Relaxed structures: P-31m Li2ZrF6(10-10) on I-42d CuGaSe2(101)

3 cells of Li2ZrF6(10-10) on 2 of CuGaSe2(101), with [1-21-3] along [11-1]; the film is strained by +4.0% and −1.8% in the plane and −0.2% along its normal. The learned potential PET-MAD placed the film on the substrate, for up to three pairs of terminations. DFT then relaxed up to 6 Å on each side of the interface, with the rest of the substrate held and the rest of the film rigid, and the same atoms of each slab alone.

The interface (20 Cu, 90 F, 20 Ga, 30 Li, 40 Se and 15 Zr atoms), relaxed in r2SCAN+rVV10:
215
Lattice="-2.7971 6.1885 0 -8.3915 -6.1885 0 0 0 60.48" pbc="T T F"
Se -9.774 -0.883 7.26
Se -4.179 -0.883 7.26
Se -7.077 -3.274 8.271
Se -4.28 2.914 8.271
Ga -8.784 0.838 8.449
Ga -3.19 0.838 8.449
Ga -5.606 -1.532 9.045
Ga -2.809 4.657 9.045
Se -6.907 0.423 9.824
Se -1.313 0.423 9.824
Cu -8.279 -3.852 10.265
Cu -5.482 2.336 10.265
Se -9.787 -2.083 10.962
Se -4.193 -2.083 10.962
Cu -8.424 -0.21 11.577
Cu -2.83 -0.21 11.577
Se -6.998 -4.522 12.196
Se -4.201 1.666 12.196
Ga -5.594 -2.662 12.837
Ga -2.797 3.527 12.837
Se -7.014 -0.798 13.461
Se -1.42 -0.798 13.461
Ga -8.392 -5.124 14.084
Ga -5.594 1.065 14.084
Se -6.993 2.938 14.727
Se -1.399 2.938 14.727
Cu -8.392 -1.397 15.332
Cu -2.797 -1.397 15.332
Se -9.768 0.466 15.956
Se -4.174 0.466 15.956
Cu -5.594 -3.859 16.579
Cu -2.797 2.329 16.579
Se -6.993 -2.006 17.184
Se -4.196 4.183 17.184
Ga -5.594 -0.133 17.827
Ga -2.797 6.055 17.827
Se -7.014 1.73 18.451
Se -1.42 1.73 18.451
Ga -8.392 -2.595 19.075
Ga -5.594 3.593 19.075
Se -9.79 -0.722 19.718
Se -4.196 -0.722 19.718
Cu -8.392 1.131 20.322
Cu -2.797 1.131 20.322
Se -6.971 -3.194 20.946
Se -4.174 2.994 20.946
Cu -5.594 -1.331 21.57
Cu -2.797 4.858 21.57
Se -6.993 0.523 22.174
Se -1.399 0.523 22.174
Ga -8.392 -3.793 22.817
Ga -5.594 2.396 22.817
Se -9.812 -1.93 23.441
Se -4.217 -1.93 23.441
Ga -8.392 -0.066 24.065
Ga -2.797 -0.066 24.065
Se -6.993 -4.382 24.708
Se -4.196 1.806 24.708
Cu -5.594 -2.529 25.312
Cu -2.797 3.66 25.312
Se -6.971 -0.665 25.936
Se -1.377 -0.665 25.936
Cu -8.404 -4.992 26.535
Cu -5.583 1.184 26.565
Se -6.98 3.045 27.143
Se -1.385 3.052 27.149
Ga -8.382 -1.28 27.806
Ga -2.778 -1.295 27.816
Se -9.773 0.624 28.357
Se -4.166 0.616 28.411
Ga -5.544 -3.71 29.072
Ga -2.69 2.446 29.1
Se -6.9 -1.761 29.678
Se -4.097 4.362 29.694
Cu -0.24 0.372 29.938
Cu -5.881 0.449 29.971
Cu -5.644 2.989 30.621
Cu -8.331 -3.064 30.854
Se -7.441 1.745 31.134
Se -1.676 1.73 31.114
F -7.963 -2.721 33.303
F -5.198 -1.324 33.401
F -1.497 -0.679 33.421
F -9.907 0.687 33.355
F -3.462 2.747 33.461
Li -4.256 -3.033 33.56
Li -8.943 -0.99 33.551
Li -2.462 1.039 33.568
F -5.982 1.467 33.562
Zr -7.542 -4.111 34.734
F -5.561 -3.671 34.771
F -10.22 -1.619 34.783
F -7.64 -0.414 34.776
Zr -5.64 -0.004 34.843
F -1.135 1.67 34.775
Zr -3.833 4.154 34.812
F -3.653 0.419 34.882
F -5.827 3.756 34.879
F -7.826 -2.71 36.175
F -10.04 0.694 36.182
Li -4.269 -3.104 36.284
F -5.383 -1.415 36.277
Li -8.937 -1.018 36.255
F -1.279 -0.623 36.257
Li -2.398 1.062 36.283
F -5.964 1.388 36.291
F -3.52 2.756 36.258
F -5.503 -3.744 37.666
Li -6.613 -2.064 37.654
F -10.139 -1.668 37.666
F -7.728 -0.37 37.666
Li -0.066 0.022 37.65
F -3.615 0.399 37.679
F -1.172 1.708 37.665
Li -4.733 2.079 37.662
F -5.851 3.754 37.68
F -7.872 -2.701 39.089
F -5.328 -1.398 39.088
Zr -3.337 -1.018 39.089
F -1.346 -0.638 39.089
F -9.989 0.665 39.088
Zr -7.999 1.045 39.089
F -6.008 1.424 39.089
F -3.463 2.727 39.088
Zr -1.472 3.108 39.089
F -5.505 -3.733 40.506
Li -6.601 -2.05 40.498
F -10.166 -1.67 40.506
F -7.703 -0.368 40.506
Li -0.074 0.013 40.498
F -3.64 0.393 40.506
F -1.176 1.695 40.506
Li -4.736 2.076 40.498
F -5.838 3.757 40.506
Li -4.27 -3.082 41.92
F -7.836 -2.702 41.912
F -5.371 -1.399 41.913
Li -8.932 -1.019 41.92
F -1.309 -0.639 41.912
F -10.033 0.664 41.913
Li -2.406 1.044 41.92
F -5.971 1.424 41.912
F -3.506 2.727 41.913
Zr -7.533 -4.112 43.33
F -5.542 -3.733 43.33
F -10.204 -1.67 43.33
F -7.659 -0.367 43.33
Zr -5.668 0.013 43.33
F -3.677 0.393 43.33
F -1.132 1.696 43.33
F -5.794 3.759 43.33
Zr -3.803 4.139 43.33
Li -4.27 -3.081 44.739
F -7.836 -2.701 44.747
F -5.372 -1.4 44.747
Li -8.932 -1.018 44.739
F -1.309 -0.638 44.747
F -10.034 0.663 44.747
Li -2.405 1.044 44.739
F -5.971 1.424 44.747
F -3.507 2.726 44.747
F -5.505 -3.733 46.153
Li -6.601 -2.05 46.162
F -10.167 -1.67 46.153
F -7.702 -0.368 46.154
Li -0.075 0.013 46.162
F -3.64 0.393 46.153
F -1.175 1.695 46.154
Li -4.737 2.075 46.162
F -5.837 3.758 46.154
F -7.872 -2.701 47.571
F -5.328 -1.398 47.571
Zr -3.337 -1.018 47.571
F -1.346 -0.638 47.571
F -9.989 0.665 47.571
Zr -7.999 1.045 47.571
F -6.008 1.424 47.571
F -3.463 2.727 47.571
Zr -1.472 3.108 47.571
F -5.49 -3.735 48.993
Li -6.601 -2.05 49.003
F -10.152 -1.672 48.993
F -7.719 -0.367 48.992
Li -0.075 0.012 49.003
F -3.626 0.391 48.993
F -1.192 1.695 48.992
Li -4.737 2.075 49.003
F -5.854 3.758 48.992
Li -4.272 -3.079 50.375
F -7.822 -2.72 50.433
F -5.386 -1.381 50.433
Li -8.934 -1.016 50.375
F -1.296 -0.657 50.433
F -10.048 0.682 50.433
Li -2.408 1.047 50.375
F -5.958 1.405 50.433
F -3.521 2.745 50.433
F -5.553 -3.677 51.848
F -10.215 -1.614 51.848
F -7.657 -0.423 51.846
F -3.688 0.449 51.848
F -1.13 1.64 51.846
F -5.792 3.703 51.846
Zr -7.537 -4.112 51.882
Zr -5.672 0.014 51.882
Zr -3.807 4.139 51.882
Li -4.273 -3.08 53.071
Li -8.934 -1.017 53.071
Li -2.408 1.046 53.071
F -8.019 -2.728 53.256
F -5.194 -1.372 53.258
F -1.492 -0.665 53.256
F -9.856 0.691 53.258
F -6.154 1.398 53.256
F -3.33 2.754 53.258

The strained slab of P-31m Li2ZrF6(10-10) alone (90 F, 30 Li and 15 Zr atoms), relaxed in r2SCAN+rVV10:
135
Lattice="-2.7971 6.1885 0 -8.3915 -6.1885 0 0 0 33.6" pbc="T T F"
F -7.999 -2.73 6.879
F -5.189 -1.372 6.878
F -1.474 -0.668 6.879
F -9.853 0.69 6.878
F -6.134 1.396 6.879
F -3.326 2.753 6.879
Li -4.263 -3.081 7.054
Li -8.925 -1.019 7.054
Li -2.399 1.043 7.054
Zr -7.527 -4.114 8.251
F -5.542 -3.676 8.286
F -10.204 -1.614 8.286
F -7.647 -0.427 8.286
Zr -5.662 0.012 8.251
F -3.677 0.449 8.287
F -1.12 1.636 8.286
F -5.782 3.699 8.288
Zr -3.797 4.137 8.251
F -7.812 -2.722 9.701
F -5.376 -1.382 9.701
F -1.285 -0.659 9.702
F -10.038 0.682 9.701
F -5.947 1.404 9.702
F -3.511 2.744 9.701
Li -4.262 -3.083 9.753
Li -8.924 -1.022 9.753
Li -2.398 1.042 9.753
F -5.478 -3.736 11.14
Li -6.592 -2.052 11.121
F -10.139 -1.673 11.14
F -7.708 -0.369 11.14
Li -0.066 0.011 11.12
F -3.613 0.39 11.14
F -1.182 1.694 11.14
Li -4.728 2.074 11.121
F -5.844 3.757 11.141
F -7.864 -2.704 12.559
F -5.319 -1.401 12.559
Zr -3.328 -1.02 12.559
F -1.337 -0.641 12.559
F -9.981 0.662 12.559
Zr -7.99 1.042 12.559
F -5.999 1.422 12.559
F -3.454 2.725 12.559
Zr -1.464 3.105 12.559
F -5.496 -3.735 13.976
Li -6.593 -2.052 13.969
F -10.158 -1.672 13.976
F -7.695 -0.371 13.976
Li -0.066 0.011 13.969
F -3.631 0.39 13.976
F -1.168 1.692 13.976
Li -4.728 2.074 13.969
F -5.83 3.755 13.976
Li -4.262 -3.084 15.391
F -7.827 -2.704 15.382
F -5.362 -1.402 15.383
Li -8.924 -1.021 15.391
F -1.301 -0.641 15.382
F -10.024 0.661 15.383
Li -2.397 1.042 15.391
F -5.963 1.422 15.382
F -3.498 2.724 15.383
Zr -7.524 -4.115 16.8
F -5.533 -3.735 16.8
F -10.195 -1.672 16.8
F -7.65 -0.369 16.8
Zr -5.659 0.011 16.8
F -3.668 0.391 16.8
F -1.123 1.694 16.8
F -5.785 3.756 16.8
Zr -3.795 4.137 16.8
Li -4.262 -3.084 18.21
F -7.827 -2.704 18.218
F -5.364 -1.402 18.217
Li -8.924 -1.021 18.21
F -1.3 -0.641 18.218
F -10.025 0.661 18.217
Li -2.397 1.042 18.21
F -5.962 1.422 18.218
F -3.499 2.724 18.217
F -5.496 -3.735 19.623
Li -6.593 -2.053 19.632
F -10.158 -1.673 19.623
F -7.693 -0.37 19.624
Li -0.066 0.01 19.632
F -3.632 0.39 19.623
F -1.167 1.693 19.624
Li -4.728 2.073 19.632
F -5.829 3.756 19.624
F -7.864 -2.704 21.042
F -5.319 -1.401 21.041
Zr -3.328 -1.02 21.042
F -1.337 -0.641 21.042
F -9.981 0.662 21.041
Zr -7.99 1.042 21.042
F -5.999 1.422 21.042
F -3.454 2.725 21.041
Zr -1.464 3.105 21.042
F -5.482 -3.737 22.464
Li -6.593 -2.053 22.473
F -10.144 -1.674 22.464
F -7.711 -0.37 22.463
Li -0.066 0.01 22.473
F -3.617 0.389 22.464
F -1.184 1.693 22.463
Li -4.728 2.073 22.473
F -5.846 3.756 22.463
Li -4.264 -3.081 23.845
Li -8.926 -1.018 23.845
Li -2.399 1.044 23.845
F -7.814 -2.723 23.904
F -5.377 -1.383 23.904
F -1.287 -0.66 23.904
F -10.039 0.68 23.904
F -5.949 1.403 23.904
F -3.513 2.743 23.904
F -5.544 -3.679 25.319
F -10.206 -1.617 25.319
F -7.649 -0.425 25.317
F -3.679 0.446 25.319
F -1.122 1.638 25.317
F -5.784 3.701 25.317
Zr -7.529 -4.114 25.353
Zr -5.664 0.011 25.353
Zr -3.799 4.137 25.353
Li -4.264 -3.082 26.542
Li -8.926 -1.019 26.542
Li -2.399 1.044 26.542
F -8.01 -2.73 26.727
F -5.186 -1.374 26.729
F -1.484 -0.667 26.727
F -9.848 0.688 26.729
F -6.146 1.395 26.727
F -3.321 2.751 26.729

The interface (20 Cu, 90 F, 20 Ga, 30 Li, 40 Se and 15 Zr atoms), relaxed in r2SCAN+rVV10:
215
Lattice="-2.7971 6.1885 0 -8.3915 -6.1885 0 0 0 60.48" pbc="T T F"
Se -7.374 1.667 7.202
Se -1.78 1.667 7.202
Cu -8.472 -5.806 7.893
Cu -5.675 0.382 7.893
Cu -8.714 -3.24 8.488
Cu -5.917 2.949 8.488
Se -9.686 -0.962 8.785
Se -4.092 -0.962 8.785
Ga -8.307 1.01 9.294
Ga -2.712 1.01 9.294
Se -6.971 -3.348 10.039
Se -4.174 2.841 10.039
Ga -5.59 -1.436 10.635
Ga -2.793 4.752 10.635
Se -6.996 0.419 11.274
Se -1.402 0.419 11.274
Cu -8.397 -3.923 11.877
Cu -5.6 2.265 11.877
Se -9.768 -2.063 12.501
Se -4.174 -2.063 12.501
Cu -8.392 -0.199 13.124
Cu -2.797 -0.199 13.124
Se -6.993 -4.535 13.729
Se -4.196 1.654 13.729
Ga -5.594 -2.662 14.372
Ga -2.797 3.527 14.372
Se -7.014 -0.798 14.996
Se -1.42 -0.798 14.996
Ga -8.392 -5.124 15.62
Ga -5.594 1.065 15.62
Se -6.993 2.938 16.263
Se -1.399 2.938 16.263
Cu -8.392 -1.397 16.867
Cu -2.797 -1.397 16.867
Se -9.768 0.466 17.491
Se -4.174 0.466 17.491
Cu -5.594 -3.859 18.115
Cu -2.797 2.329 18.115
Se -6.993 -2.006 18.719
Se -4.196 4.183 18.719
Ga -5.594 -0.133 19.362
Ga -2.797 6.055 19.362
Se -7.014 1.73 19.986
Se -1.42 1.73 19.986
Ga -8.392 -2.595 20.61
Ga -5.594 3.593 20.61
Se -9.79 -0.722 21.253
Se -4.196 -0.722 21.253
Cu -8.392 1.131 21.857
Cu -2.797 1.131 21.857
Se -6.971 -3.194 22.481
Se -4.174 2.994 22.481
Cu -5.594 -1.331 23.105
Cu -2.797 4.858 23.105
Se -6.993 0.523 23.709
Se -1.399 0.523 23.709
Ga -8.392 -3.793 24.353
Ga -5.594 2.396 24.353
Se -9.812 -1.93 24.976
Se -4.217 -1.93 24.976
Ga -8.392 -0.066 25.6
Ga -2.797 -0.066 25.6
Se -6.979 -4.384 26.241
Se -4.21 1.786 26.252
Cu -2.828 3.659 26.839
Cu -5.581 -2.524 26.883
Se -6.984 -0.656 27.47
Se -1.392 -0.659 27.47
Cu -8.287 -5.077 28.137
Cu -5.478 1.098 28.195
Se -9.702 -3.173 28.566
Se -6.882 3.025 28.65
Ga -8.449 -1.193 29.34
Ga -2.781 -1.211 29.401
Ga -5.957 -3.564 30.028
Ga -3.12 2.561 30.001
Se -9.888 0.57 30.129
Se -4.263 0.517 30.176
Se -7.075 -1.861 31.129
Se -4.028 4.377 31.102
F -9.402 -3.078 33.41
F -10.248 -0.262 33.425
F -7.45 1.118 33.398
F -3.721 1.784 33.44
F -5.449 -2.311 33.505
F -2.891 -0.972 33.495
Li -8.396 -4.752 33.598
Li -6.489 -0.603 33.587
Li -4.699 3.501 33.588
F -7.096 -4.14 34.812
Zr -5.098 -3.743 34.844
Zr -9.797 -1.665 34.782
F -7.807 -1.233 34.788
F -1.286 0.833 34.842
F -3.394 4.107 34.826
F -5.276 0.008 34.883
Zr -3.284 0.427 34.85
F -5.91 2.871 34.884
F -9.497 -3.049 36.24
F -10.073 -0.268 36.236
Li -8.39 -4.756 36.297
F -5.413 -2.342 36.281
F -2.984 -0.981 36.285
Li -6.526 -0.652 36.305
F -7.634 1.036 36.276
F -3.549 1.828 36.293
Li -4.657 3.517 36.309
F -7.175 -4.104 37.695
Li -4.194 -1.66 37.689
F -7.748 -1.291 37.692
F -5.312 0.019 37.703
Li -8.865 0.387 37.681
F -1.21 0.784 37.698
Li -2.32 2.479 37.683
F -5.879 2.847 37.703
F -3.437 4.157 37.696
F -9.448 -3.072 39.117
Zr -7.457 -2.692 39.117
F -5.466 -2.312 39.117
F -2.922 -1.009 39.117
Zr -0.931 -0.629 39.117
F -10.128 -0.25 39.117
F -7.583 1.054 39.117
Zr -5.593 1.434 39.117
F -3.602 1.813 39.117
F -7.162 -4.105 40.533
Li -4.195 -1.661 40.526
F -7.76 -1.281 40.534
F -5.297 0.021 40.533
Li -8.857 0.402 40.526
F -1.234 0.782 40.534
Li -2.33 2.465 40.526
F -5.896 2.845 40.534
F -3.432 4.146 40.533
Li -8.391 -4.755 41.949
F -9.491 -3.073 41.941
F -5.43 -2.313 41.94
F -2.965 -1.01 41.941
Li -6.526 -0.63 41.949
F -10.092 -0.25 41.94
F -7.627 1.052 41.941
F -3.565 1.813 41.94
Li -4.662 3.496 41.949
F -7.117 -4.104 43.358
Zr -5.127 -3.723 43.358
Zr -9.789 -1.661 43.358
F -7.797 -1.281 43.358
F -5.253 0.022 43.358
Zr -3.262 0.402 43.358
F -1.271 0.782 43.358
F -5.933 2.845 43.358
F -3.388 4.148 43.358
Li -8.391 -4.755 44.767
F -9.493 -3.074 44.775
F -5.429 -2.312 44.775
F -2.966 -1.011 44.775
Li -6.526 -0.629 44.767
F -10.091 -0.25 44.775
F -7.628 1.052 44.775
F -3.565 1.813 44.775
Li -4.661 3.496 44.767
F -7.16 -4.104 46.182
Li -4.195 -1.661 46.19
F -7.761 -1.281 46.181
F -5.296 0.021 46.182
Li -8.857 0.402 46.19
F -1.234 0.782 46.181
Li -2.331 2.464 46.19
F -5.896 2.844 46.181
F -3.431 4.147 46.182
F -9.448 -3.072 47.599
Zr -7.457 -2.692 47.599
F -5.466 -2.312 47.599
F -2.922 -1.009 47.599
Zr -0.931 -0.629 47.599
F -10.128 -0.25 47.599
F -7.583 1.054 47.599
Zr -5.593 1.434 47.599
F -3.602 1.813 47.599
F -7.178 -4.104 49.02
Li -4.195 -1.661 49.031
F -7.746 -1.283 49.021
F -5.313 0.022 49.02
Li -8.857 0.401 49.031
F -1.22 0.78 49.021
Li -2.331 2.464 49.031
F -5.882 2.843 49.021
F -3.448 4.147 49.02
Li -8.393 -4.753 50.403
Li -6.528 -0.627 50.403
Li -4.664 3.498 50.403
F -9.507 -3.054 50.461
F -5.416 -2.332 50.461
F -2.98 -0.992 50.461
F -10.078 -0.269 50.461
F -7.642 1.071 50.461
F -3.552 1.794 50.461
F -7.116 -4.159 51.874
Zr -5.131 -3.723 51.911
Zr -9.793 -1.66 51.911
F -7.809 -1.225 51.876
F -5.251 -0.034 51.874
Zr -3.266 0.403 51.911
F -1.282 0.838 51.876
F -5.944 2.9 51.876
F -3.386 4.092 51.874
Li -8.393 -4.753 53.099
Li -6.528 -0.628 53.099
Li -4.664 3.498 53.099
F -9.315 -3.046 53.286
F -5.613 -2.339 53.284
F -2.788 -0.983 53.286
F -10.275 -0.276 53.284
F -7.45 1.08 53.286
F -3.748 1.787 53.284
